Relaxed surfaces of HgGa2Se4 (I-4)

Miller indices refer to the conventional cell with roughly a = 5.7 Å, c = 11.0 Å. A slab's termination, or an adsorbate's site, needn't be the most stable one. Unless it was free, the lattice is the bulk crystal's, which may come from another functional.

A (100) slab (8 Ga, 4 Hg and 16 Se atoms), relaxed in r2SCAN+rVV10:
28
Lattice="5.7728 0 0 0 10.8925 0 0 0 26.0459" pbc="T T F"
Se 3.925 1.179 7.028
Se 1.447 4.109 7.303
Ga 2.908 2.67 8.51
Hg 5.602 0.738 8.793
Ga 0.336 5.011 9.1
Se 1.341 6.977 9.964
Se 4.366 3.877 10.143
Se 4.281 9.404 10.157
Se 1.626 1.56 10.355
Ga 2.915 10.781 11.55
Ga 5.743 8.179 11.596
Hg 2.861 5.521 11.653
Se 4.242 1.488 12.842
Se 1.605 9.345 12.973
Se 1.282 3.899 13.072
Se 4.417 6.934 13.204
Hg 0.025 0.075 14.393
Ga 2.916 2.733 14.45
Ga 5.744 5.334 14.496
Se 1.261 7.006 15.691
Se 4.378 3.957 15.889
Se 4.293 9.323 15.903
Se 1.545 1.53 16.082
Ga 2.55 10.457 16.946
Hg 3.057 6.185 17.253
Ga 5.751 8.116 17.536
Se 1.44 9.555 18.743
Se 4.734 6.626 19.018

A (100) slab (12 Ga, 6 Hg and 24 Se atoms), relaxed in r2SCAN+rVV10 with the first 18 atoms held:
42
Lattice="5.7728 0 0 0 10.8925 0 0 0 31.8187" pbc="T T F"
Se 4.3 1.545 12.843
Se 1.623 9.348 12.994
Se 1.263 3.902 13.052
Se 4.359 6.991 13.203
Hg 0 0 14.466
Ga 2.886 2.723 14.466
Ga 0 5.446 14.466
Se 1.414 6.991 15.729
Se 4.51 3.902 15.88
Se 4.149 9.348 15.939
Se 1.473 1.545 16.089
Ga 2.886 0 17.353
Hg 2.886 5.446 17.353
Ga 0 8.169 17.353
Se 4.3 1.545 18.616
Se 1.263 3.902 18.825
Se 1.623 9.348 18.766
Se 4.359 6.991 18.976
Se 3.928 1.196 7.043
Se 1.464 4.138 7.31
Ga 2.914 2.691 8.522
Hg 5.614 0.773 8.804
Ga 0.346 5.046 9.098
Se 1.336 7.008 9.979
Se 4.381 3.905 10.142
Se 4.286 9.452 10.178
Se 1.635 1.587 10.37
Hg 2.856 5.517 11.641
Ga 5.739 8.219 11.611
Ga 2.938 10.828 11.595
Hg 0.031 0.071 20.177
Ga 2.921 2.773 20.208
Ga 5.721 5.382 20.224
Se 1.252 7.033 21.449
Se 4.374 4.006 21.641
Se 4.278 9.351 21.677
Se 1.55 1.562 21.84
Ga 2.54 10.492 22.72
Hg 3.045 6.219 23.015
Ga 5.745 8.137 23.297
Se 1.422 9.584 24.509
Se 4.732 6.642 24.776
